Relaxed structures: I4/mcm CsN3(100) on C2/c BiVO4(11-1)

2 cells of CsN3(100) on 3 of BiVO4(11-1), with [011] along [3-12]; the film is strained by −2.7% and −3.8% in the plane and +4.8% along its normal. The learned potential PET-MAD placed the film on the substrate, for up to three pairs of terminations. DFT then relaxed up to 6 Å on each side of the interface, with the rest of the substrate held and the rest of the film rigid, and the same atoms of each slab alone.

The interface (24 Bi, 24 Cs, 72 N, 96 O and 24 V atoms), relaxed in r2SCAN+rVV10:
240
Lattice="7.6757 6.3216 0 -7.6774 6.3216 0 0 0 51.2" pbc="T T F"
O -4.268 4.453 6.806
O 0.85 4.453 6.806
O -1.71 10.774 6.806
Bi -2.593 6.333 7.027
Bi 2.524 6.333 7.027
Bi 7.642 6.333 7.027
O -0.629 2.168 7.209
O -3.189 8.49 7.209
O 1.929 8.49 7.209
O -5.845 7.436 7.664
O -0.727 7.436 7.664
O 4.391 7.436 7.664
V -0.108 3.641 7.875
V -2.668 9.962 7.875
V 2.45 9.962 7.875
O -1.535 4.681 8.162
O 3.582 4.681 8.162
O 1.023 11.002 8.162
O -3.68 6.241 8.877
O 1.437 6.241 8.877
O 6.555 6.241 8.877
V -5.091 7.29 9.164
V 0.026 7.29 9.164
V 5.144 7.29 9.164
O 0.704 3.413 9.419
O -1.855 9.735 9.419
O 3.262 9.734 9.419
O -1.863 2.368 9.933
O -4.423 8.69 9.933
O 0.695 8.689 9.933
O -6.276 6.695 10.195
O -1.158 6.695 10.195
O 3.959 6.695 10.195
Bi -2.598 4.568 10.266
Bi 2.519 4.568 10.266
Bi -0.04 10.89 10.266
Bi -0.018 2.014 11.498
Bi -2.578 8.335 11.498
Bi 2.539 8.335 11.498
O -3.87 6.221 11.636
O 1.248 6.221 11.636
O 6.366 6.221 11.636
O -0.72 4.277 11.849
O 4.397 4.277 11.849
O 1.838 10.598 11.849
O -3.279 3.327 12.269
O 1.839 3.327 12.269
O -0.721 9.649 12.269
V -5.115 5.631 12.647
V 0.003 5.631 12.647
V 5.121 5.631 12.647
O -6.386 6.762 12.927
O -1.268 6.762 12.927
O 3.85 6.762 12.927
O -1.285 1.874 13.528
O -3.845 8.196 13.528
O 1.273 8.196 13.528
V -2.556 3.005 13.808
V 2.562 3.005 13.808
V 0.002 9.327 13.808
O -4.392 5.309 14.186
O 0.726 5.309 14.186
O 5.844 5.309 14.186
O -1.833 4.359 14.606
O 3.285 4.359 14.606
O 0.725 10.681 14.606
O 1.291 2.45 14.832
O -1.269 8.772 14.832
O 3.849 8.772 14.832
Bi 0.003 0.347 14.982
Bi -2.557 6.668 14.982
Bi 2.561 6.668 14.982
Bi 0.002 4.034 16.147
Bi -2.558 10.355 16.147
Bi 2.56 10.355 16.147
O -1.286 1.93 16.297
O -3.845 8.252 16.297
O 1.272 8.252 16.297
O -5.84 6.343 16.524
O -0.722 6.343 16.524
O 4.396 6.343 16.524
O -3.281 5.393 16.944
O 1.837 5.393 16.944
O -0.723 11.714 16.944
V -5.116 7.697 17.322
V 0.001 7.697 17.322
V 5.119 7.697 17.322
O 1.29 2.506 17.601
O -1.27 8.828 17.601
O 3.848 8.828 17.601
O -1.287 3.94 18.203
O 3.831 3.94 18.203
O 1.271 10.261 18.203
V -2.558 5.071 18.482
V 2.56 5.071 18.482
V 0 11.393 18.482
O -4.393 7.375 18.86
O 0.724 7.375 18.86
O 5.842 7.375 18.86
O 3.252 6.444 19.242
O -6.982 6.436 19.253
O -1.859 6.439 19.255
O -3.805 4.488 19.508
O 1.289 4.509 19.496
O -1.258 10.818 19.507
Bi 0.003 2.405 19.638
Bi -2.54 8.751 19.62
Bi 2.577 8.744 19.653
Bi -5.087 6.133 20.846
Bi 0.017 6.146 20.807
Bi 5.157 6.151 20.841
O 3.761 4.023 20.889
O -1.335 3.992 20.976
O 1.215 10.308 20.981
O 1.845 2.039 21.148
O -0.727 8.35 21.204
O 4.387 8.361 21.232
O -0.74 1.023 21.675
O -3.293 7.306 21.738
O 1.83 7.345 21.692
V 2.54 3.434 21.904
V -2.561 3.419 22.006
V -0.038 9.739 21.989
O 1.198 4.533 22.21
O -1.433 10.8 22.247
O -3.917 4.515 22.275
O -6.207 6.05 22.929
O -1.098 6.011 22.997
O 4.021 6.042 22.99
V 0.065 0.765 23.22
V 2.616 7.09 23.224
V -2.519 7.057 23.274
O 3.295 3.195 23.386
O -1.862 3.219 23.523
O 0.64 9.526 23.509
O 0.629 2.175 23.953
O -1.954 8.483 24.007
O 3.133 8.501 24.016
Bi -5.097 4.433 24.134
Bi 5.075 4.36 24.114
Bi 0.07 4.488 24.092
O 1.587 6.317 24.303
O 6.752 6.311 24.317
O -3.545 6.334 24.384
N 3.08 4.097 26.091
N -3.925 3.979 26.421
N -0.733 5.54 26.381
Cs 5.192 7.715 26.405
N 0.835 11.179 26.514
Cs 1.234 8.034 26.638
N -0.311 11.014 26.713
Cs 1.365 1.551 26.805
N 3.096 4.914 26.941
Cs -2.609 7.934 26.902
N -1.455 10.831 26.931
N -0.815 4.646 27.149
N -4.073 4.816 27.232
N 3.106 5.736 27.779
N -0.883 3.747 27.897
N -4.227 5.65 28.04
N -0.638 0.801 29.207
N -0.677 7.13 29.207
N 3.167 8.695 29.253
N -4.449 8.775 29.335
Cs 1.189 11.034 30.003
N -0.53 1.503 30.145
Cs 1.194 4.75 30.071
N -0.552 7.827 30.149
Cs 5.008 4.918 30.207
N -4.667 8.024 30.217
N 2.977 7.987 30.173
Cs -2.599 4.665 30.436
N -0.417 2.201 31.087
N -4.892 7.28 31.099
N 2.784 7.28 31.099
N -0.418 8.523 31.087
N -4.876 4.113 32.583
N 2.8 4.113 32.583
N -0.417 5.365 32.598
N -0.418 11.687 32.598
Cs -2.657 7.905 33.444
Cs 5.019 7.905 33.444
N -4.567 4.739 33.536
N -0.736 4.743 33.55
N 3.109 4.739 33.536
N -0.737 11.065 33.55
Cs 1.183 1.588 33.643
Cs 1.183 7.909 33.643
N -1.053 4.119 34.501
N -4.255 5.362 34.49
N 3.421 5.362 34.49
N -1.054 10.441 34.501
N -1.038 0.952 35.986
N -1.038 7.274 35.986
N -4.256 8.526 36
N 3.421 8.526 36
Cs 1.182 4.744 36.847
Cs 1.181 11.066 36.847
N -0.729 1.579 36.939
N -0.73 7.9 36.939
Cs -2.655 4.748 37.046
Cs 5.021 4.748 37.046
N -4.575 7.904 36.953
N 3.102 7.904 36.953
N -0.417 2.201 37.892
N -4.892 7.28 37.904
N 2.784 7.28 37.904
N -0.418 8.523 37.892
N -4.876 4.113 39.388
N 2.8 4.113 39.388
N -0.417 5.365 39.403
N -0.418 11.687 39.403
Cs -2.659 7.904 40.238
Cs 5.018 7.904 40.238
N -0.612 4.675 40.332
N -4.718 4.814 40.317
N 2.959 4.814 40.317
N -0.613 10.996 40.332
Cs 1.178 1.593 40.431
Cs 1.178 7.915 40.431
N -4.559 5.517 41.247
N 3.117 5.517 41.247
N -0.802 3.976 41.261
N -0.803 10.297 41.261
N -0.822 0.697 42.733
N -0.823 7.018 42.733
N -4.468 8.787 42.739
N 3.208 8.787 42.739
N -0.802 1.556 43.546
N -0.803 7.877 43.546
N -4.571 7.938 43.556
N 3.105 7.938 43.556
Cs 1.158 4.719 43.674
Cs -2.684 4.774 43.72
Cs 4.992 4.774 43.72
Cs 1.157 11.041 43.674
N -0.778 2.397 44.357
N -4.678 7.104 44.368
N 2.998 7.104 44.368
N -0.779 8.719 44.357

The strained slab of I4/mcm CsN3(100) alone (24 Cs and 72 N atoms), relaxed in r2SCAN+rVV10:
96
Lattice="7.6757 6.3216 0 -7.6774 6.3216 0 0 0 32" pbc="T T F"
N -4.386 3.912 6.857
N 3.298 3.905 6.861
N -0.478 5.555 6.896
N -0.494 11.883 6.897
Cs -2.585 7.799 7.545
Cs 5.089 7.808 7.548
Cs 1.249 1.679 7.618
Cs 1.251 8 7.619
N -0.676 4.723 7.695
N 3.229 4.746 7.672
N -4.453 4.75 7.671
N -0.683 11.046 7.693
N -0.868 3.876 8.502
N -4.521 5.603 8.492
N 3.161 5.602 8.49
N -0.868 10.194 8.496
N -0.735 0.787 9.988
N -0.735 7.111 9.986
N -4.469 8.667 10.015
N 3.21 8.669 10.017
Cs 1.19 4.723 10.806
Cs 1.188 11.044 10.806
N -0.581 1.492 10.921
N -0.582 7.815 10.92
N -4.679 7.965 10.939
N 2.999 7.966 10.94
Cs 5.028 4.747 11.016
Cs -2.649 4.752 11.018
N -0.419 2.191 11.851
N -4.894 7.27 11.863
N 2.782 7.27 11.863
N -0.42 8.513 11.851
N -4.879 4.103 13.347
N 2.798 4.103 13.347
N -0.419 5.355 13.362
N -0.42 11.677 13.362
Cs -2.659 7.895 14.209
Cs 5.017 7.895 14.209
N -4.57 4.73 14.3
N -0.738 4.733 14.314
N 3.107 4.73 14.3
N -0.739 11.055 14.314
Cs 1.181 1.578 14.407
Cs 1.18 7.899 14.407
N -1.056 4.109 15.265
N -4.258 5.352 15.254
N 3.419 5.352 15.254
N -1.056 10.431 15.265
N -1.04 0.942 16.75
N -1.041 7.264 16.75
N -4.258 8.516 16.765
N 3.419 8.516 16.765
Cs 1.179 4.734 17.611
Cs 1.179 11.056 17.611
N -0.731 1.569 17.703
N -4.577 7.894 17.717
N -0.732 7.89 17.703
N 3.1 7.894 17.717
Cs -2.657 4.738 17.81
Cs 5.019 4.738 17.81
N -0.419 2.191 18.657
N -4.894 7.27 18.668
N 2.782 7.27 18.668
N -0.42 8.513 18.657
N -4.879 4.103 20.152
N 2.798 4.103 20.152
N -0.419 5.355 20.167
N -0.42 11.677 20.167
Cs -2.661 7.894 21.002
Cs 5.016 7.894 21.002
N -0.614 4.665 21.097
N -4.72 4.804 21.081
N 2.956 4.804 21.081
N -0.615 10.986 21.097
Cs 1.176 1.583 21.195
Cs 1.175 7.905 21.195
N -0.804 3.966 22.025
N -4.561 5.507 22.011
N 3.115 5.507 22.011
N -0.805 10.287 22.025
N -0.824 0.687 23.498
N -0.825 7.008 23.498
N -4.471 8.777 23.503
N 3.206 8.777 23.503
N -0.804 1.546 24.311
N -4.573 7.928 24.32
N -0.805 7.867 24.311
N 3.103 7.928 24.32
Cs 1.156 4.709 24.438
Cs 1.155 11.031 24.438
Cs -2.686 4.764 24.484
Cs 4.99 4.764 24.484
N -0.781 2.388 25.121
N -4.68 7.094 25.132
N 2.996 7.094 25.132
N -0.782 8.709 25.121
